Relaxed surfaces of PdNi5S4 (C2)

Miller indices refer to the conventional cell with roughly a = 10.1 Å, b = 5.8 Å, c = 5.8 Å, beta = 126.0°. A slab's termination, or an adsorbate's site, needn't be the most stable one. Unless it was free, the lattice is the bulk crystal's, which may come from another functional.

A (11-1) slab (15 Ni, 3 Pd and 12 S atoms), relaxed in r2SCAN with the first 10 atoms held:
30
Lattice="5.7621 0 0 0.1772 5.787 0 0 0 24.7653" pbc="T T F"
S 1.603 0.179 11.284
Ni 0.915 2.324 11.317
Ni 3.901 5.273 11.332
S 4.592 3.075 11.488
Ni 0.314 4.521 12.341
Ni 3.099 1.66 12.391
S 4.379 0.132 13.374
S 1.742 3.16 13.383
Ni 3.874 3.822 13.437
Pd 0.874 0.898 13.481
S 4.433 3.107 7.087
S 1.49 0.172 7.232
Ni 0.642 2.205 7.331
Ni 3.692 5.155 7.341
Ni 2.968 1.582 8.165
Ni 0.205 4.477 8.2
S 4.431 0.189 9.228
S 1.49 2.939 9.223
Ni 0.818 0.795 9.313
Pd 3.774 3.656 9.375
Ni 1.008 2.522 15.424
S 4.635 3.185 15.46
Ni 3.958 5.324 15.458
S 1.695 0.245 15.608
Ni 3.143 1.734 16.512
Ni 0.338 4.601 16.565
Ni 0.855 1.031 17.4
S 4.586 0.332 17.505
S 1.601 3.037 17.541
Pd 3.737 3.994 17.656

A (31-2) slab (25 Ni, 5 Pd and 20 S atoms), relaxed in r2SCAN with the first 18 atoms held:
50
Lattice="5.7621 0 0 -2.7003 9.5201 0 0 0 26.9165" pbc="T T F"
S 1.78 3.16 11.215
Ni 0.314 1.399 11.537
S -0.958 9.24 11.883
Ni 3.874 0.292 12.22
Ni 1.092 5.077 12.178
S -0.992 5.679 12.66
Ni 3.276 4.011 12.856
S 4.556 2.208 13.076
Pd 1.051 2.851 13.506
Ni -1.684 7.725 13.475
S 1.957 8.37 13.734
Ni 0.491 6.609 14.056
S 1.92 4.93 14.402
Ni 3.97 0.767 14.697
Ni 4.052 5.502 14.739
S 1.885 1.369 15.179
Ni -2.309 9.221 15.375
S -1.029 7.418 15.595
S 1.806 5.329 7.314
S 1.327 1.952 7.554
Ni 2.599 3.542 8.159
Ni 0.77 6.669 8.564
S -1.173 7.565 8.632
Pd 3.087 1.121 8.75
Ni 3.188 5.807 8.907
Ni -0.138 2.182 9.092
S 4.477 3.988 9.335
Ni -1.726 9.438 9.624
Ni 0.906 4.487 9.724
S 4.702 0.327 10.136
Ni 0.42 8.294 10.314
S 1.667 6.457 10.543
Ni 3.866 2.528 10.892
Pd -1.806 7.148 10.947
Ni 1.191 3.43 16.027
Pd 1.214 8.077 16.093
S -0.945 4.061 16.262
Ni 3.369 2.33 16.608
S 4.893 0.769 16.812
Ni -1.631 5.965 17.143
Ni 1.195 1.157 17.325
S 1.986 6.567 17.805
Ni 0.536 4.908 18.004
Ni 3.355 0.165 18.065
S 1.793 3.117 18.141
Ni 0.154 7.346 18.521
Pd 3.982 3.824 18.563
Ni 3.553 7.392 18.978
S -1.118 9.218 19.073
S -0.88 5.712 19.554

A (100) slab (15 Ni, 3 Pd and 12 S atoms), relaxed in r2SCAN:
30
Lattice="5.7657 0 0 0 5.9601 0 0 0 24.3839" pbc="T T F"
S 0.003 1.704 7.084
S 2.744 4.524 7.138
Ni 1.939 0.715 7.336
Ni 4.828 3.663 7.311
Pd 4.362 0.054 8.098
Ni 1.411 3.003 8.156
S 2.793 1.55 9.186
S 0.033 4.372 9.197
Ni 2.136 5.153 9.216
Ni 4.983 2.242 9.253
Ni 2.114 0.744 11.153
S 5.692 1.476 11.187
Ni 5.014 3.783 11.192
S 2.94 4.615 11.183
Ni 4.333 0.027 12.192
Pd 1.504 3.007 12.192
S 2.94 1.399 13.201
Ni 5.014 2.231 13.191
S 5.692 4.538 13.197
Ni 2.114 5.269 13.231
Ni 4.983 3.772 15.131
Ni 2.136 0.86 15.168
S 0.033 1.641 15.187
S 2.793 4.463 15.198
Ni 1.411 3.01 16.228
Pd 4.362 0 16.286
Ni 1.939 5.299 17.047
Ni 4.828 2.351 17.073
S 2.744 1.489 17.246
S 0.003 4.31 17.3

A (10-1) slab (20 Ni, 4 Pd and 16 S atoms), relaxed in r2SCAN with the first 16 atoms held:
40
Lattice="5.7657 0 0 0 8.0424 0 0 0 25.474" pbc="T T F"
Ni 4.953 1.006 10.846
Ni 4.978 4.999 10.892
S 0.015 6.987 11.476
S 2.763 0.984 11.59
S 5.645 2.978 11.63
S 2.898 5.017 11.744
Ni 2.095 7.006 12.328
Ni 2.071 2.956 12.374
Ni 4.297 3.982 13.1
Pd 4.36 8.003 13.1
Ni 2.071 5.008 13.826
Ni 2.095 0.958 13.872
S 2.898 2.946 14.456
S 5.645 4.986 14.57
S 2.763 6.979 14.61
S 0.015 0.976 14.724
S 1.668 3.614 7.243
Ni 0.538 5.271 7.863
S 1.287 7.317 7.991
Ni 2.786 5.648 8.144
Pd 3.305 0.271 8.417
Ni 1.235 1.834 8.372
Ni 3.411 3.137 8.373
S 4.945 1.735 8.768
S 4.55 4.867 8.802
Ni 5.264 6.887 9.322
Pd 1.54 3.935 10.055
Ni 1.492 8.04 10.159
Ni 4.982 2.957 15.366
Ni 4.956 6.902 15.458
Ni 1.492 0.025 16.072
Pd 1.438 4.105 16.109
Ni 5.043 0.822 16.911
Ni 4.845 4.852 17.071
Ni 2.372 6.286 17.425
S 0.203 6.779 17.452
S 5.685 2.824 17.554
S 3.041 0.374 17.698
Ni 1.981 2.224 17.694
S 2.944 4.291 17.957

A (210) slab (35 Ni, 7 Pd and 28 S atoms), relaxed in r2SCAN with the first 26 atoms held:
70
Lattice="5.9601 0 0 0.0535 14.0587 0 0 0 25.8285" pbc="T T F"
S 1.516 2.846 10.816
S 1.49 6.351 10.83
Ni 2.98 1.16 10.876
Pd 3.007 8.241 10.912
S 1.389 9.994 10.883
S 1.671 13.484 10.918
Ni 0.766 1.145 12.087
Ni 2.261 4.653 12.055
Ni 0.746 8.138 12.097
Ni 2.241 11.686 12.092
S 4.444 1.686 12.479
S 4.343 5.329 12.532
Ni 5.987 10.554 12.525
S 4.523 12.24 12.465
Pd 5.96 3.576 12.561
S 4.624 8.819 12.567
Ni 3.699 3.473 13.746
Ni 5.194 7.021 13.741
Ni 3.772 10.539 13.736
Ni 5.268 14.047 13.704
S 1.516 7.575 14.114
S 1.49 11.08 14.128
S 1.336 0.664 14.181
S 1.617 4.154 14.216
Ni 2.98 5.889 14.174
Pd 3.007 12.97 14.21
S 1.641 12.798 7.148
S 1.214 6.08 7.287
S 1.906 2.095 7.477
S 2.154 9.327 7.454
Pd 2.838 4.675 7.995
Ni 2.863 11.418 8.132
Ni 2.674 7.31 8.248
Ni 4.063 9.314 8.362
Ni 2.476 0.157 8.504
Ni 3.668 2.348 8.589
Ni 0.733 10.35 8.729
Ni 0.761 3.393 8.761
Pd 0.229 12.933 8.985
Ni 0.069 5.851 9.103
S 4.655 7.485 9.241
S 4.676 11.131 9.248
S 4.503 0.529 9.306
S 4.72 4.109 9.253
Ni 3.695 5.785 10.348
Ni 5.253 2.28 10.431
Ni 3.761 12.827 10.391
Ni 5.282 9.313 10.451
Ni 2.221 9.372 15.245
Ni 2.142 2.341 15.34
Ni 0.76 5.888 15.424
Ni 0.725 12.85 15.424
S 4.563 2.964 15.837
S 4.479 6.503 15.797
Ni 0.043 1.219 15.862
S 4.351 10.101 15.9
S 4.595 13.596 15.927
Pd 0.036 8.324 15.966
Ni 3.803 1.282 16.848
Ni 5.021 4.758 16.925
Ni 2.761 6.026 16.929
Ni 3.671 8.27 16.858
Ni 4.985 11.82 17.01
Ni 2.692 13.256 17.069
Ni 2.714 10.647 17.289
S 1.733 1.28 17.361
Pd 2.723 3.537 17.487
S 1.764 8.737 17.539
S 1.085 11.976 17.581
S 1.019 5.098 17.665

A (22-1) slab (25 Ni, 5 Pd and 20 S atoms), relaxed in r2SCAN with the first 18 atoms held:
50
Lattice="5.7897 0 0 2.5181 9.6552 0 0 0 26.2077" pbc="T T F"
S 5.733 3.326 11.189
Ni 1.433 1.661 11.341
Ni 2.118 4.079 11.373
S 2.634 9.542 11.652
Pd 3.619 0.566 12.084
S 2.746 6.033 12.248
Ni 4.272 4.249 12.626
Ni 4.869 6.699 12.602
S 2.784 2.628 12.944
Ni 6.457 3.159 13.266
S 5.556 8.528 13.661
Ni 7.046 6.863 13.813
Ni 7.732 9.281 13.845
S 5.729 5.088 14.124
Pd 3.443 5.768 14.556
S 5.841 1.58 14.72
Ni 2.174 2.246 15.073
Ni 4.095 9.451 15.098
S 5.296 2.372 7.27
S 5.786 5.668 7.354
Ni 1.041 3.774 7.672
Ni 1.98 6.089 7.925
Ni 3.466 2.483 8.293
Pd 1.096 1.241 8.4
S 2.721 7.977 8.615
Ni 4.185 6.222 8.83
S 2.82 4.4 9.012
Ni 4.737 8.645 9.056
S 3.011 0.873 9.701
Pd 6.249 5.076 9.746
Ni 6.993 8.723 10.113
Ni 5.036 1.517 10.182
S 5.471 7.144 10.496
Ni 3.324 7.609 10.8
S 2.621 7.83 15.389
Ni 6.345 8.384 15.749
S 2.829 4.087 16.133
Ni 5.074 4.855 16.25
S 3.101 0.743 16.445
Ni 4.404 2.477 16.358
S 5.736 6.755 17.141
Pd 0.789 1.189 17.249
Ni 1.3 4.964 17.601
Ni 4.935 8.792 17.63
Ni 7.654 7.404 17.781
S 5.624 3.357 17.946
Ni 3.65 4.259 18.136
Ni 4.065 6.745 18.445
S 3.181 8.847 18.777
S 2.435 5.682 19.274
